Relaxed structures from a DFT study of the P vacancy at the intrinsic stacking fault on (111) in AlP (F-43m)

They can include metastable forms, forms that only their symmetry keeps from distorting, and reference structures, such as a clean host or a free molecule. Many lattices were held, and may come from another functional. Learned potentials proposed many of the starting structures, and made any amorphous part.

A periodic cell with the fault and a point defect at one site (96 Al and 95 P atoms, charge +1), relaxed in r2SCAN:
191
Lattice="11.6084 -6.7021 0 0 13.4042 0 0 0 25.2968" pbc="T T T"
Al 9.667 -3.343 -0.001
Al 5.817 3.359 -0.001
Al 1.937 10.043 -0.001
P 0.029 0.019 2.335
P 3.842 0.02 2.336
P 1.936 3.321 2.335
P 5.797 -3.346 2.357
P 9.67 -3.345 2.361
P 7.735 0.009 2.357
P 11.607 -0.005 2.357
P 5.81 3.357 2.361
P 9.683 3.356 2.357
P 3.873 6.697 2.357
P 7.746 6.711 2.356
P 1.936 10.051 2.361
Al 5.799 -1.11 3.134
Al 1.936 5.58 3.134
Al 9.681 5.592 3.134
Al 7.735 -4.46 3.155
Al 11.601 -4.46 3.158
Al 9.669 -1.112 3.155
Al 3.879 2.243 3.158
Al 7.745 2.241 3.155
Al 5.812 5.59 3.155
Al 0.003 8.933 3.155
Al 3.869 8.933 3.155
Al 1.935 12.28 3.158
P 7.736 -4.462 5.518
P 1.934 -1.113 5.518
P 5.794 -1.107 5.503
P 9.67 -1.112 5.519
P 0 2.238 5.518
P 3.869 2.238 5.518
P 7.741 2.24 5.519
P 1.934 5.578 5.503
P 5.807 5.59 5.518
P 9.683 5.595 5.503
P 0 8.937 5.519
P 3.869 8.936 5.519
Al 9.671 -5.579 6.309
Al 3.869 -2.233 6.309
Al 7.732 -2.226 6.305
Al 11.606 -2.229 6.309
Al 1.934 1.121 6.312
Al 5.806 1.123 6.309
Al 9.673 1.121 6.314
Al 3.872 4.473 6.309
Al 7.745 4.476 6.305
Al 1.934 7.815 6.305
Al 5.804 7.823 6.314
Al 0 11.172 6.309
P 9.673 -5.581 8.676
P 3.869 -2.23 8.676
P 7.735 -2.228 8.673
P 1.934 1.121 8.678
P 5.804 1.121 8.676
P 9.673 1.121 8.681
P 0 4.472 8.676
P 3.869 4.472 8.676
P 7.742 4.474 8.673
P 1.934 7.819 8.673
P 5.804 7.823 8.681
P -0.001 11.174 8.676
Al 5.804 -3.346 9.476
Al 9.671 -3.346 9.471
Al -0.001 0.004 9.474
Al 3.87 0.004 9.474
Al 7.738 0.004 9.475
Al 1.934 3.356 9.474
Al 5.806 3.356 9.471
Al 9.674 3.356 9.476
Al 0 6.706 9.475
Al 3.869 6.706 9.476
Al 7.739 6.706 9.476
Al 1.934 10.055 9.471
P 9.675 -3.348 11.849
P 5.805 3.354 11.849
P 1.936 10.057 11.849
P 5.806 -3.347 11.853
P 0.001 0.003 11.851
P 3.871 0.003 11.851
P 7.739 0.002 11.852
P 1.936 3.354 11.851
P 9.674 3.356 11.853
P 0.002 6.705 11.852
P 3.869 6.705 11.853
P 7.741 6.705 11.853
Al 9.675 -5.581 12.645
Al 3.87 -2.231 12.645
Al 7.742 -2.232 12.646
Al 1.936 1.12 12.643
Al 5.805 1.121 12.644
Al 9.675 1.12 12.642
Al 0.001 4.47 12.645
Al 3.871 4.47 12.644
Al 7.738 4.47 12.646
Al 1.936 7.825 12.647
Al 5.805 7.822 12.642
Al 0.002 11.174 12.645
P 9.678 -5.584 15.026
P 3.873 -2.231 15.025
P 7.748 -2.235 15.027
P 1.938 1.119 15.024
P 5.807 1.118 15.025
P 9.677 1.119 15.021
P 0.004 4.47 15.026
P 3.872 4.47 15.025
P 7.737 4.467 15.027
P 1.938 7.828 15.028
P 5.808 7.821 15.021
P 0.003 11.173 15.026
Al 9.683 -3.352 15.817
Al 5.81 -3.35 15.805
Al 0.005 0.003 15.809
Al 3.872 0.003 15.809
Al 7.744 0.001 15.805
Al 5.802 3.35 15.816
Al 1.938 3.352 15.809
Al 9.676 3.353 15.805
Al 0.004 6.706 15.805
Al 3.873 6.706 15.805
Al 7.741 6.703 15.805
Al 1.938 10.062 15.817
P 5.812 -3.351 18.179
P 9.689 -3.356 18.197
P 0.004 0.001 18.188
P 3.875 0.001 18.188
P 7.746 -0.001 18.179
P 5.799 3.347 18.197
P 1.94 3.352 18.188
P 9.676 3.351 18.179
P 0.005 6.706 18.179
P 3.874 6.706 18.179
P 7.741 6.702 18.179
P 1.939 10.066 18.198
Al 7.745 -4.47 18.964
Al 1.94 -1.099 18.98
Al 5.814 -1.118 18.961
Al 9.682 -1.115 18.964
Al 0.019 2.227 18.98
Al 3.861 2.227 18.979
Al 7.743 2.232 18.964
Al 1.94 5.591 18.961
Al 5.806 5.587 18.964
Al 9.674 5.584 18.961
Al 0.003 8.94 18.964
Al 3.876 8.94 18.964
P 7.744 -4.468 21.34
P 5.812 -1.118 21.336
P 9.679 -1.115 21.34
P 7.744 2.234 21.339
P 1.94 5.59 21.336
P 5.808 5.587 21.339
P 9.675 5.584 21.336
P 0.004 8.938 21.339
P 3.875 8.938 21.339
P 1.94 -1.105 21.38
P 0.014 2.23 21.38
P 3.864 2.229 21.379
Al 3.883 -2.236 22.12
Al 7.746 -2.234 22.123
Al 5.816 1.112 22.12
Al 9.679 1.118 22.127
Al 0.006 4.479 22.12
Al 3.873 4.478 22.12
Al 7.741 4.467 22.123
Al 11.604 4.466 22.12
Al 1.939 7.823 22.122
Al 5.809 7.82 22.126
Al 9.671 7.814 22.121
Al 1.939 1.118 22.158
P 9.712 -5.571 24.49
P 3.845 -2.209 24.49
P 7.736 -2.229 24.494
P 5.772 1.13 24.489
P 9.677 1.118 24.498
P 0.011 4.435 24.49
P 3.865 4.434 24.49
P 7.748 4.474 24.494
P 1.938 7.814 24.493
P 5.808 7.821 24.498
P 0.03 11.196 24.49
Al 5.799 -3.338 25.292
Al 0.029 0.017 25.277
Al 3.849 0.015 25.279
Al 7.728 0.003 25.292
Al 1.938 3.323 25.277
Al 9.684 3.365 25.292
Al 0.009 6.692 25.292
Al 3.867 6.691 25.292
Al 7.757 6.705 25.291
